Relaxed structures: I-4 ZnGa2Te4(100) on Fd-3m ZnAl2O4(100)

1 cell of ZnGa2Te4(100) on 2 of ZnAl2O4(100), with [010] along [011]; the film is strained by −3.6% and −4.6% in the plane and +4.0% along its normal. The learned potential PET-MAD placed the film on the substrate, for up to three pairs of terminations. DFT then relaxed up to 6 Å on each side of the interface, with the rest of the substrate held and the rest of the film rigid, and the same atoms of each slab alone.

The interface (36 Al, 16 Ga, 72 O, 32 Te and 26 Zn atoms), relaxed in r2SCAN+rVV10:
182
Lattice="5.7 0 0 0 11.4001 0 0 0 57.6" pbc="T T F"
O 1.256 3.025 6.734
O 1.256 8.725 6.734
O 4.094 4.468 7.243
O 4.094 10.168 7.243
Al 5.627 3.745 7.409
Al 5.627 9.445 7.409
Zn 2.728 3.066 7.875
Zn 2.728 8.766 7.875
O 5.605 1.133 8.912
O 5.605 6.833 8.912
Al 4.187 5.598 8.971
Al 4.187 11.297 8.971
O 2.794 1.261 9.055
O 0.087 4.39 9.068
O 2.794 6.961 9.055
O 0.087 10.09 9.068
Al 1.339 0.063 9.282
O 2.712 4.457 9.299
Al 1.339 5.763 9.282
O 2.712 10.157 9.299
Zn 5.699 2.673 10.118
Zn 5.699 8.373 10.118
O 4.083 0.008 10.975
O 4.083 5.708 10.975
O 1.557 0.072 11.086
Al 2.865 1.448 11.1
Al 2.824 4.29 11.137
O 1.557 5.772 11.086
Al 2.865 7.148 11.1
Al 2.824 9.989 11.137
O 1.567 2.847 11.245
O 4.112 2.855 11.226
O 1.567 8.547 11.245
O 4.112 8.555 11.226
Zn 5.629 0.003 12.146
Zn 5.629 5.703 12.146
O 2.85 1.587 13.027
O 2.85 4.113 13.027
O 2.85 7.287 13.027
O 2.85 9.813 13.027
Al 1.425 2.85 13.141
Al 4.275 2.85 13.141
Al 1.425 8.55 13.141
Al 4.275 8.55 13.141
O 0 1.587 13.256
O 0 4.113 13.256
O 0 7.287 13.256
O 0 9.813 13.256
Zn 2.85 0 14.149
Zn 2.85 5.7 14.149
O 1.263 2.85 15.042
O 4.437 2.85 15.042
O 1.263 8.55 15.042
O 4.437 8.55 15.042
Al 0 1.425 15.157
Al 0 4.275 15.157
Al 0 7.125 15.157
Al 0 9.975 15.157
O 1.263 0 15.271
O 4.437 0 15.271
O 1.263 5.7 15.271
O 4.437 5.7 15.271
Zn 2.85 2.85 16.164
Zn 2.85 8.55 16.164
O 0 1.263 17.057
O 0 4.437 17.057
O 0 6.963 17.057
O 0 10.137 17.057
Al 1.425 0 17.172
Al 4.275 0 17.172
Al 1.425 5.7 17.172
Al 4.275 5.7 17.172
O 2.85 1.263 17.286
O 2.85 4.437 17.286
O 2.85 6.963 17.286
O 2.85 10.137 17.286
Zn 0 2.85 18.18
Zn 0 8.55 18.18
O 1.587 0 19.073
O 4.113 0 19.073
O 1.587 5.7 19.073
O 4.113 5.7 19.073
Al 2.85 1.425 19.187
Al 2.85 4.275 19.187
Al 2.85 7.125 19.187
Al 2.85 9.975 19.187
O 1.587 2.85 19.302
O 4.113 2.85 19.302
O 1.587 8.55 19.302
O 4.113 8.55 19.302
Zn 5.698 5.665 20.189
Zn 0 11.349 20.168
O 2.857 1.561 21.099
O 2.85 4.096 21.09
O 2.844 7.3 21.067
O 2.852 9.832 21.103
O 0.035 1.572 21.238
Al 1.43 2.841 21.21
Al 4.286 2.827 21.2
Al 1.429 8.566 21.235
Al 4.258 8.569 21.238
O 5.666 7.256 21.297
O 0.003 9.8 21.322
O 5.699 4.128 21.389
Zn 2.853 5.713 22.054
Zn 2.969 11.374 22.296
Al 0.04 1.345 23.074
O 4.434 2.743 23.075
O 1.252 2.778 23.1
Al 0.012 7.13 23.138
O 1.258 8.512 23.085
O 4.425 8.514 23.18
Al 0.037 9.921 23.258
O 4.62 11.377 23.281
Al 5.691 4.226 23.369
O 4.341 5.718 23.421
O 1.362 0 23.543
O 1.302 5.768 23.457
Zn 2.911 2.614 24.243
Al 2.812 5.731 24.643
Zn 3.667 8.675 25.154
O 2.555 4.188 25.3
Al 1.905 11.318 25.324
O 2.143 1.583 25.704
O 3.224 6.929 25.8
O 3.37 10.51 25.755
Te 5.226 3.805 26.023
Te 0.492 9.151 26.074
Ga 1.797 3.11 26.786
Zn 4.03 5.861 27.327
Ga 4.426 10.666 27.383
Te 0.002 1.124 28.609
Te 3.022 3.923 28.906
Te 0.124 6.891 28.887
Te 2.732 9.389 28.892
Ga 1.348 5.191 30.446
Zn 1.22 11.05 30.385
Ga 4.215 8.097 30.52
Te 2.894 1.069 31.917
Te 5.505 3.704 31.896
Te 2.647 6.77 32.076
Te 0.042 9.404 32.1
Zn 4.195 5.253 33.548
Ga 4.197 10.926 33.548
Ga 1.35 2.396 33.55
Te 0.044 6.769 35.025
Te 2.655 9.404 35.003
Te 5.497 1.07 35.184
Te 2.892 3.704 35.208
Ga 1.347 5.226 36.656
Ga 4.2 8.096 36.658
Zn 1.345 10.954 36.656
Te 2.894 1.069 38.133
Te 5.505 3.704 38.111
Te 2.647 6.77 38.291
Te 0.042 9.404 38.316
Ga 1.35 2.396 39.766
Zn 4.195 5.253 39.764
Ga 4.197 10.926 39.764
Te 0.044 6.769 41.24
Te 2.655 9.404 41.219
Te 5.497 1.07 41.399
Te 2.892 3.704 41.424
Ga 1.347 5.226 42.872
Ga 4.2 8.096 42.874
Zn 1.345 10.954 42.872
Te 2.894 1.069 44.348
Te 5.505 3.704 44.327
Te 2.647 6.77 44.507
Te 0.042 9.404 44.532
Ga 1.344 2.386 45.964
Zn 4.194 5.231 45.984
Ga 4.181 10.924 45.989
Te 5.62 6.878 47.438
Te 2.717 9.302 47.416
Te 5.492 1.097 47.619
Te 2.895 3.646 47.67
Ga 1.684 5.633 48.75
Zn 0.983 10.535 48.831
Ga 4.205 8.175 49.349
Te 2.821 6.515 50.797
Te 5.532 9.7 50.885

The strained slab of I-4 ZnGa2Te4(100) alone (16 Ga, 32 Te and 8 Zn atoms), relaxed in r2SCAN+rVV10:
56
Lattice="5.7 0 0 0 11.4001 0 0 0 38.4" pbc="T T F"
Te 0.012 4.052 6.533
Te 2.686 0.819 6.62
Ga 1.316 2.5 8.054
Zn 4.513 4.844 8.578
Ga 3.837 11.361 8.662
Te 2.629 9.366 9.741
Te 0.016 6.812 9.797
Te 5.603 1.195 9.964
Te 2.796 3.609 10.008
Ga 1.34 5.239 11.419
Zn 1.317 10.945 11.427
Ga 4.175 8.106 11.453
Te 2.871 1.084 12.907
Te 5.481 3.718 12.885
Te 2.623 6.785 13.066
Te 0.018 9.419 13.09
Ga 1.326 2.411 14.54
Zn 4.171 5.268 14.538
Ga 4.174 10.941 14.538
Te 0.021 6.784 16.015
Te 2.631 9.418 15.993
Te 5.473 1.085 16.173
Te 2.869 3.719 16.198
Ga 1.324 5.241 17.646
Ga 4.176 8.111 17.648
Zn 1.321 10.968 17.646
Te 2.871 1.084 19.122
Te 5.481 3.718 19.101
Te 2.623 6.785 19.281
Te 0.018 9.419 19.306
Ga 1.326 2.411 20.756
Zn 4.171 5.268 20.754
Ga 4.174 10.941 20.754
Te 0.021 6.784 22.23
Te 2.631 9.418 22.209
Te 5.473 1.085 22.389
Te 2.869 3.719 22.413
Ga 1.324 5.241 23.862
Ga 4.176 8.111 23.864
Zn 1.321 10.968 23.862
Te 2.871 1.084 25.338
Te 5.481 3.718 25.317
Te 2.623 6.785 25.497
Te 0.018 9.419 25.521
Ga 1.32 2.401 26.954
Zn 4.17 5.246 26.974
Ga 4.157 10.938 26.978
Te 5.596 6.893 28.428
Te 2.693 9.317 28.405
Te 5.468 1.112 28.609
Te 2.872 3.66 28.66
Ga 1.661 5.647 29.739
Zn 0.959 10.55 29.821
Ga 4.181 8.19 30.339
Te 2.798 6.53 31.787
Te 5.508 9.715 31.874

The interface (36 Al, 16 Ga, 72 O, 32 Te and 26 Zn atoms), relaxed in r2SCAN+rVV10:
182
Lattice="5.7 0 0 0 11.4001 0 0 0 60.48" pbc="T T F"
O 1.222 3.282 7.922
O 1.222 8.982 7.922
O 4.199 5.044 8.413
O 4.199 10.744 8.413
Al 5.586 4.091 8.503
Al 5.586 9.791 8.503
Zn 2.373 2.898 9.309
Zn 2.373 8.599 9.309
Al 4.188 5.674 10.136
Al 4.188 11.374 10.136
O 5.65 1.139 10.216
O 5.65 6.839 10.216
O 2.756 1.27 10.342
O 0.074 4.367 10.277
O 2.756 6.97 10.342
O 0.074 10.068 10.277
O 2.735 4.435 10.503
O 2.735 10.135 10.503
Al 1.321 0.015 10.563
Al 1.321 5.715 10.563
Zn 5.686 2.701 11.344
Zn 5.686 8.401 11.344
O 4.08 0.008 12.206
O 4.08 5.708 12.206
O 1.575 0.033 12.35
Al 2.866 1.433 12.368
Al 2.852 4.278 12.368
O 1.575 5.733 12.35
Al 2.866 7.133 12.368
Al 2.852 9.978 12.368
O 1.579 2.838 12.476
O 4.114 2.848 12.468
O 1.579 8.538 12.476
O 4.114 8.548 12.468
Zn 5.621 0 13.382
Zn 5.621 5.7 13.382
O 2.85 1.587 14.267
O 2.85 4.113 14.267
O 2.85 7.287 14.267
O 2.85 9.813 14.267
Al 1.425 2.85 14.381
Al 4.275 2.85 14.381
Al 1.425 8.55 14.381
Al 4.275 8.55 14.381
O 0 1.587 14.496
O 0 4.113 14.496
O 0 7.287 14.496
O 0 9.813 14.496
Zn 2.85 0 15.389
Zn 2.85 5.7 15.389
O 1.263 2.85 16.282
O 4.437 2.85 16.282
O 1.263 8.55 16.282
O 4.437 8.55 16.282
Al 0 1.425 16.397
Al 0 4.275 16.397
Al 0 7.125 16.397
Al 0 9.975 16.397
O 1.263 0 16.511
O 4.437 0 16.511
O 1.263 5.7 16.511
O 4.437 5.7 16.511
Zn 2.85 2.85 17.404
Zn 2.85 8.55 17.404
O 0 1.263 18.297
O 0 4.437 18.297
O 0 6.963 18.297
O 0 10.137 18.297
Al 1.425 0 18.412
Al 4.275 0 18.412
Al 1.425 5.7 18.412
Al 4.275 5.7 18.412
O 2.85 1.263 18.526
O 2.85 4.437 18.526
O 2.85 6.963 18.526
O 2.85 10.137 18.526
Zn 0 2.85 19.419
Zn 0 8.55 19.419
O 1.587 0 20.313
O 4.113 0 20.313
O 1.587 5.7 20.313
O 4.113 5.7 20.313
Al 2.85 1.425 20.427
Al 2.85 4.275 20.427
Al 2.85 7.125 20.427
Al 2.85 9.975 20.427
O 1.587 2.85 20.542
O 4.113 2.85 20.542
O 1.587 8.55 20.542
O 4.113 8.55 20.542
Zn 5.691 5.646 21.43
Zn 0.003 11.323 21.439
O 2.876 1.556 22.348
O 2.856 4.112 22.315
O 2.836 7.28 22.324
Al 4.287 2.847 22.431
Al 1.432 2.887 22.411
Al 4.251 8.539 22.443
O 2.847 9.842 22.391
O 0.057 1.554 22.485
O 5.682 4.079 22.537
O 5.67 7.279 22.483
Al 1.415 8.539 22.451
O 5.692 9.778 22.638
Zn 2.857 5.665 23.479
Zn 3.061 0.022 23.586
Al 0.113 1.424 24.3
O 4.448 2.719 24.347
O 1.282 2.901 24.253
Al 5.649 6.981 24.306
O 1.244 8.417 24.315
O 4.351 8.429 24.412
O 4.481 5.649 24.451
Al 5.634 4.229 24.618
O 1.281 5.755 24.648
Al 5.612 9.745 24.65
O 4.769 11.379 24.591
O 1.65 0.578 25.081
Zn 2.795 2.526 25.382
Zn 2.766 7.961 25.474
O 0.477 9.809 26.321
O 0.252 4.171 26.352
Al 1.358 5.497 26.528
Al 1.036 11.348 26.644
O 2.437 6.872 26.925
Te 3.091 3.614 27.65
Te 5.214 7.17 27.694
O 0.798 0.983 27.913
Zn 1.823 7.472 28.82
Ga 1.6 2.05 29.127
Ga 4.651 5.131 29.137
Te 3.343 0.602 30.415
Te 0.394 9.426 30.405
Te 0.453 3.72 30.705
Te 2.996 6.301 30.816
Ga 4.657 7.951 32.042
Zn 4.562 2.185 32.113
Ga 1.772 10.764 32.117
Te 3.072 3.747 33.572
Te 0.463 6.381 33.551
Te 3.32 9.448 33.731
Te 0.225 0.682 33.756
Ga 1.77 2.204 35.204
Ga 4.617 5.074 35.206
Zn 1.772 7.931 35.204
Te 3.312 0.681 36.659
Te 0.222 9.447 36.68
Te 0.47 3.748 36.839
Te 3.075 6.382 36.864
Zn 4.622 2.231 38.312
Ga 4.62 7.904 38.312
Ga 1.768 10.774 38.314
Te 3.072 3.747 39.788
Te 0.463 6.381 39.767
Te 3.32 9.448 39.947
Te 0.225 0.682 39.971
Ga 1.77 2.204 41.42
Ga 4.617 5.074 41.422
Zn 1.772 7.931 41.42
Te 3.312 0.681 42.875
Te 0.222 9.447 42.896
Te 0.47 3.748 43.055
Te 3.075 6.382 43.079
Zn 4.622 2.231 44.527
Ga 4.62 7.904 44.527
Ga 1.768 10.774 44.529
Te 3.072 3.747 46.004
Te 0.463 6.381 45.982
Te 0.225 0.682 46.187
Te 3.32 9.448 46.163
Ga 1.786 2.201 47.644
Ga 4.623 5.064 47.62
Zn 1.773 7.909 47.64
Te 3.251 0.58 49.071
Te 0.347 9.556 49.094
Te 0.475 3.775 49.275
Te 3.072 6.323 49.325
Ga 4.283 8.31 50.405
Zn 4.984 1.813 50.486
Ga 1.762 10.853 51.005
Te 0.435 0.978 52.54
Te 3.146 9.193 52.452
